Relaxed structures from a DFT study of the reaction Cl* + H* → HCl(g) (recombinative desorption) at the two atoms of one dimer (Si-Cl and Si-H) on otherwise H-covered Si(001)-2×1, with one C atom in the nearest like top site that isn't bonded to the site

They can include metastable forms and reference structures, such as a clean host or a free molecule. Learned potentials proposed many of the starting structures, and made any amorphous part.

A slab (CClH47Si111), relaxed in r2SCAN+rVV10 with the first 64 atoms held:
160
Lattice="15.3748 0 0 0 15.3748 0 0 0 25" pbc="T T F"
H 1.922 0.789 6
H 5.766 0.789 6
H 9.609 0.789 6
H 13.453 0.789 6
H 1.922 3.055 6
H 5.766 3.055 6
H 9.609 3.055 6
H 13.453 3.055 6
H 1.922 4.633 6
H 5.766 4.633 6
H 9.609 4.633 6
H 13.453 4.633 6
H 1.922 6.899 6
H 5.766 6.899 6
H 9.609 6.899 6
H 13.453 6.899 6
H 1.922 8.476 6
H 5.766 8.476 6
H 9.609 8.476 6
H 13.453 8.476 6
H 1.922 10.742 6
H 5.766 10.742 6
H 9.609 10.742 6
H 13.453 10.742 6
H 1.922 12.32 6
H 5.766 12.32 6
H 9.609 12.32 6
H 13.453 12.32 6
H 1.922 14.586 6
H 5.766 14.586 6
H 9.609 14.586 6
H 13.453 14.586 6
Si 1.922 1.922 6.968
Si 5.766 1.922 6.968
Si 9.609 1.922 6.968
Si 13.453 1.922 6.968
Si 1.922 5.766 6.968
Si 5.766 5.766 6.968
Si 9.609 5.766 6.968
Si 13.453 5.766 6.968
Si 1.922 9.609 6.968
Si 5.766 9.609 6.968
Si 9.609 9.609 6.968
Si 13.453 9.609 6.968
Si 1.922 13.453 6.968
Si 5.766 13.453 6.968
Si 9.609 13.453 6.968
Si 13.453 13.453 6.968
Si 0 1.922 8.327
Si 3.844 1.922 8.327
Si 7.687 1.922 8.327
Si 11.531 1.922 8.327
Si 0 5.766 8.327
Si 3.844 5.766 8.327
Si 7.687 5.766 8.327
Si 11.531 5.766 8.327
Si 0 9.609 8.327
Si 3.844 9.609 8.327
Si 7.687 9.609 8.327
Si 11.531 9.609 8.327
Si 0 13.453 8.327
Si 3.844 13.453 8.327
Si 7.687 13.453 8.327
Si 11.531 13.453 8.327
Si 3.886 0.007 9.696
Si 11.568 -0.001 9.683
Si 15.338 0.003 9.692
Si 3.868 3.843 9.673
Si 7.651 3.844 9.674
Si 11.584 3.844 9.664
Si 15.347 3.844 9.683
Si 3.885 7.681 9.695
Si 7.643 7.689 9.678
Si 11.57 7.689 9.682
Si 15.339 7.684 9.692
Si 3.877 11.531 9.687
Si 7.653 11.531 9.688
Si 11.555 11.531 9.693
Si 15.338 11.531 9.687
Si 7.644 15.373 9.679
Si 9.629 3.844 10.908
Si 9.603 7.713 10.929
Si 9.601 15.35 10.934
Si 1.923 0.003 10.961
Si 1.924 3.844 10.96
Si 1.924 7.684 10.962
Si 1.92 11.531 10.959
Si 9.599 11.531 10.977
Si 13.445 0.01 11.143
Si 5.751 3.842 11.102
Si 13.459 3.844 11.12
Si 13.446 7.678 11.143
Si 5.768 11.533 11.132
Si 13.447 11.532 11.133
Si 5.781 0.023 11.153
Si 5.78 7.664 11.152
Si 9.62 1.912 12.199
Si 9.627 5.779 12.196
Si 1.927 1.925 12.279
Si 1.929 5.763 12.28
Si 1.921 9.608 12.275
Si 9.603 9.6 12.288
Si 1.92 13.454 12.275
Si 9.598 13.459 12.29
Si 13.436 1.946 12.544
Si 5.8 5.714 12.549
Si 13.439 5.741 12.544
Si 5.763 9.601 12.529
Si 13.448 9.607 12.538
Si 5.769 13.462 12.534
Si 13.444 13.456 12.538
Si 5.804 1.971 12.554
Si 7.891 2.158 13.743
Si 7.888 5.516 13.729
Si 0.107 1.928 13.771
Si 3.748 1.932 13.77
Si 11.369 1.947 13.751
Si 11.374 5.74 13.753
Si 0.109 5.76 13.772
Si 3.748 5.755 13.773
Si 0.11 9.607 13.771
Si 3.733 9.607 13.769
Si 7.784 9.555 13.78
Si 11.416 9.6 13.783
Si 0.108 13.454 13.771
Si 3.733 13.455 13.767
Si 7.789 13.511 13.791
Si 11.411 13.463 13.783
C 8.436 3.844 14.582
Si 10.403 3.844 14.815
Si 8.397 7.536 14.934
Si 0.721 0.004 14.986
Si 3.132 0.006 14.984
Si 10.797 0.03 14.981
Si 8.393 0.144 14.97
Si 0.718 3.843 14.997
Si 3.123 3.843 14.998
Si 0.724 7.683 14.987
Si 3.135 7.681 14.988
Si 10.804 7.659 14.979
Si 0.72 11.531 14.989
Si 3.128 11.531 14.987
Si 8.39 11.529 14.993
Si 10.799 11.531 14.993
H 8.044 3.853 15.608
H 10.642 3.845 16.288
H 0.191 0.004 16.382
H 3.663 0.002 16.379
H 7.867 0.123 16.368
H 11.337 0.056 16.372
H 0.177 3.844 16.389
H 3.661 3.842 16.391
H 11.303 7.632 16.385
H 0.192 7.683 16.382
H 3.665 7.687 16.383
H 0.185 11.53 16.383
H 3.664 11.532 16.381
H 7.867 11.523 16.391
H 11.328 11.53 16.389
Cl 7.621 7.527 16.874

A slab (CH46Si111), relaxed in r2SCAN+rVV10 with the first 64 atoms held:
158
Lattice="15.3748 0 0 0 15.3748 0 0 0 25" pbc="T T F"
H 1.922 0.789 6
H 5.766 0.789 6
H 9.609 0.789 6
H 13.453 0.789 6
H 1.922 3.055 6
H 5.766 3.055 6
H 9.609 3.055 6
H 13.453 3.055 6
H 1.922 4.633 6
H 5.766 4.633 6
H 9.609 4.633 6
H 13.453 4.633 6
H 1.922 6.899 6
H 5.766 6.899 6
H 9.609 6.899 6
H 13.453 6.899 6
H 1.922 8.476 6
H 5.766 8.476 6
H 9.609 8.476 6
H 13.453 8.476 6
H 1.922 10.742 6
H 5.766 10.742 6
H 9.609 10.742 6
H 13.453 10.742 6
H 1.922 12.32 6
H 5.766 12.32 6
H 9.609 12.32 6
H 13.453 12.32 6
H 1.922 14.586 6
H 5.766 14.586 6
H 9.609 14.586 6
H 13.453 14.586 6
Si 1.922 1.922 6.968
Si 5.766 1.922 6.968
Si 9.609 1.922 6.968
Si 13.453 1.922 6.968
Si 1.922 5.766 6.968
Si 5.766 5.766 6.968
Si 9.609 5.766 6.968
Si 13.453 5.766 6.968
Si 1.922 9.609 6.968
Si 5.766 9.609 6.968
Si 9.609 9.609 6.968
Si 13.453 9.609 6.968
Si 1.922 13.453 6.968
Si 5.766 13.453 6.968
Si 9.609 13.453 6.968
Si 13.453 13.453 6.968
Si 0 1.922 8.327
Si 3.844 1.922 8.327
Si 7.687 1.922 8.327
Si 11.531 1.922 8.327
Si 0 5.766 8.327
Si 3.844 5.766 8.327
Si 7.687 5.766 8.327
Si 11.531 5.766 8.327
Si 0 9.609 8.327
Si 3.844 9.609 8.327
Si 7.687 9.609 8.327
Si 11.531 9.609 8.327
Si 0 13.453 8.327
Si 3.844 13.453 8.327
Si 7.687 13.453 8.327
Si 11.531 13.453 8.327
Si 3.887 0.006 9.696
Si 15.34 0.003 9.69
Si 3.864 3.844 9.675
Si 7.641 3.841 9.666
Si 11.582 3.845 9.663
Si 15.341 3.846 9.686
Si 3.888 7.68 9.698
Si 7.653 7.689 9.683
Si 11.573 7.689 9.686
Si 15.336 7.683 9.694
Si 3.876 11.531 9.687
Si 7.65 11.534 9.681
Si 11.559 11.532 9.689
Si 15.335 11.53 9.689
Si 7.645 15.373 9.678
Si 11.57 15.373 9.681
Si 9.615 3.837 10.891
Si 9.61 7.718 10.945
Si 9.603 15.35 10.93
Si 1.925 0.003 10.961
Si 1.92 3.844 10.961
Si 1.924 7.684 10.962
Si 1.919 11.53 10.959
Si 9.597 11.544 10.959
Si 13.448 0.01 11.139
Si 5.75 3.837 11.103
Si 13.452 3.851 11.129
Si 5.769 11.533 11.131
Si 13.445 11.526 11.139
Si 5.783 0.021 11.153
Si 5.789 7.662 11.155
Si 13.447 7.677 11.153
Si 9.625 1.912 12.189
Si 9.649 5.766 12.195
Si 1.928 1.924 12.279
Si 1.926 5.762 12.281
Si 1.92 9.608 12.276
Si 9.625 9.625 12.282
Si 1.922 13.453 12.274
Si 9.604 13.461 12.283
Si 13.44 1.945 12.54
Si 5.767 9.602 12.531
Si 5.773 13.46 12.536
Si 13.449 13.457 12.534
Si 5.809 1.968 12.556
Si 5.801 5.71 12.554
Si 13.423 5.745 12.566
Si 13.438 9.604 12.553
Si 11.375 1.945 13.741
Si 7.901 2.143 13.739
Si 7.889 5.468 13.737
Si 0.109 1.927 13.771
Si 3.75 1.931 13.77
Si 0.107 5.761 13.776
Si 3.747 5.752 13.774
Si 11.356 5.772 13.794
Si 0.109 9.606 13.773
Si 3.735 9.608 13.769
Si 7.792 9.597 13.781
Si 11.405 9.567 13.807
Si 0.11 13.454 13.77
Si 3.736 13.454 13.767
Si 7.798 13.514 13.787
Si 11.417 13.462 13.775
C 8.455 3.817 14.59
Si 8.713 7.544 14.556
Si 10.426 3.837 14.821
Si 0.722 0.003 14.986
Si 3.133 0.005 14.983
Si 10.807 0.028 14.972
Si 8.405 0.138 14.968
Si 0.718 3.843 14.998
Si 3.122 3.84 14.999
Si 0.726 7.683 14.991
Si 3.136 7.681 14.986
Si 0.72 11.53 14.988
Si 3.128 11.532 14.987
Si 10.83 11.529 14.991
Si 8.423 11.552 15.002
Si 10.917 7.663 15.144
H 8.061 3.823 15.615
H 10.651 3.808 16.296
H 0.193 0.003 16.382
H 3.665 0.001 16.379
H 7.875 0.121 16.365
H 11.35 0.059 16.362
H 0.181 3.839 16.391
H 3.662 3.841 16.391
H 0.201 7.684 16.388
H 3.672 7.687 16.38
H 0.188 11.532 16.384
H 3.665 11.532 16.38
H 7.887 11.534 16.394
H 11.348 11.55 16.391

A slab (CH46Si111), relaxed in r2SCAN+rVV10 with the first 64 atoms held:
158
Lattice="15.3748 0 0 0 15.3748 0 0 0 25" pbc="T T F"
H 1.922 0.789 6
H 5.766 0.789 6
H 9.609 0.789 6
H 13.453 0.789 6
H 1.922 3.055 6
H 5.766 3.055 6
H 9.609 3.055 6
H 13.453 3.055 6
H 1.922 4.633 6
H 5.766 4.633 6
H 9.609 4.633 6
H 13.453 4.633 6
H 1.922 6.899 6
H 5.766 6.899 6
H 9.609 6.899 6
H 13.453 6.899 6
H 1.922 8.476 6
H 5.766 8.476 6
H 9.609 8.476 6
H 13.453 8.476 6
H 1.922 10.742 6
H 5.766 10.742 6
H 9.609 10.742 6
H 13.453 10.742 6
H 1.922 12.32 6
H 5.766 12.32 6
H 9.609 12.32 6
H 13.453 12.32 6
H 1.922 14.586 6
H 5.766 14.586 6
H 9.609 14.586 6
H 13.453 14.586 6
Si 1.922 1.922 6.968
Si 5.766 1.922 6.968
Si 9.609 1.922 6.968
Si 13.453 1.922 6.968
Si 1.922 5.766 6.968
Si 5.766 5.766 6.968
Si 9.609 5.766 6.968
Si 13.453 5.766 6.968
Si 1.922 9.609 6.968
Si 5.766 9.609 6.968
Si 9.609 9.609 6.968
Si 13.453 9.609 6.968
Si 1.922 13.453 6.968
Si 5.766 13.453 6.968
Si 9.609 13.453 6.968
Si 13.453 13.453 6.968
Si 0 1.922 8.327
Si 3.844 1.922 8.327
Si 7.687 1.922 8.327
Si 11.531 1.922 8.327
Si 0 5.766 8.327
Si 3.844 5.766 8.327
Si 7.687 5.766 8.327
Si 11.531 5.766 8.327
Si 0 9.609 8.327
Si 3.844 9.609 8.327
Si 7.687 9.609 8.327
Si 11.531 9.609 8.327
Si 0 13.453 8.327
Si 3.844 13.453 8.327
Si 7.687 13.453 8.327
Si 11.531 13.453 8.327
Si 3.884 0.007 9.695
Si 11.565 -0.001 9.684
Si 15.336 0.003 9.693
Si 3.873 3.845 9.675
Si 7.651 3.843 9.671
Si 11.594 3.84 9.654
Si 15.352 3.843 9.682
Si 3.887 7.681 9.697
Si 7.642 7.689 9.683
Si 11.557 7.689 9.688
Si 15.337 7.684 9.693
Si 3.882 11.53 9.69
Si 7.652 11.532 9.685
Si 11.56 11.533 9.687
Si 15.34 11.531 9.687
Si 7.642 15.373 9.679
Si 9.639 3.83 10.885
Si 9.598 15.349 10.936
Si 1.922 0.003 10.961
Si 1.927 3.844 10.96
Si 1.923 7.685 10.962
Si 9.594 7.708 10.953
Si 1.922 11.531 10.959
Si 9.604 11.54 10.961
Si 13.441 0.01 11.145
Si 5.756 3.85 11.109
Si 13.462 3.84 11.117
Si 13.438 7.679 11.141
Si 5.773 11.527 11.141
Si 13.448 11.536 11.131
Si 5.778 0.024 11.151
Si 5.779 7.666 11.16
Si 9.615 1.914 12.194
Si 9.604 5.747 12.194
Si 1.925 1.925 12.279
Si 1.93 5.763 12.28
Si 1.919 9.609 12.275
Si 9.566 9.62 12.29
Si 1.918 13.454 12.275
Si 9.593 13.457 12.285
Si 13.433 1.947 12.547
Si 13.448 5.74 12.537
Si 5.775 9.598 12.55
Si 13.45 9.609 12.533
Si 5.766 13.464 12.531
Si 13.44 13.456 12.542
Si 5.802 1.973 12.551
Si 5.81 5.721 12.565
Si 11.361 1.945 13.749
Si 7.885 2.166 13.739
Si 11.386 5.687 13.75
Si 0.105 1.928 13.771
Si 3.746 1.933 13.77
Si 7.9 5.548 13.76
Si 0.111 5.759 13.773
Si 3.749 5.758 13.773
Si 7.788 9.521 13.826
Si 0.108 9.609 13.773
Si 3.732 9.606 13.769
Si 11.416 9.656 13.779
Si 0.106 13.455 13.771
Si 3.732 13.455 13.767
Si 7.783 13.516 13.786
Si 11.402 13.465 13.783
Si 10.473 7.663 14.533
C 8.421 3.845 14.591
Si 10.377 3.826 14.827
Si 0.72 0.005 14.987
Si 3.13 0.007 14.983
Si 10.787 0.03 14.979
Si 8.385 0.149 14.961
Si 0.718 3.842 14.998
Si 3.123 3.845 14.997
Si 0.718 7.684 14.988
Si 3.128 7.682 14.988
Si 0.718 11.534 14.99
Si 3.126 11.532 14.987
Si 8.353 11.534 14.999
Si 10.76 11.555 15.011
Si 8.273 7.533 15.107
H 8.027 3.844 15.618
H 10.634 3.847 16.295
H 0.189 0.004 16.382
H 3.66 0.002 16.379
H 7.858 0.127 16.359
H 11.328 0.057 16.37
H 0.177 3.844 16.39
H 3.658 3.842 16.391
H 0.183 7.683 16.382
H 3.655 7.688 16.385
H 0.183 11.532 16.384
H 3.66 11.534 16.381
H 11.309 11.536 16.398
H 7.849 11.558 16.405
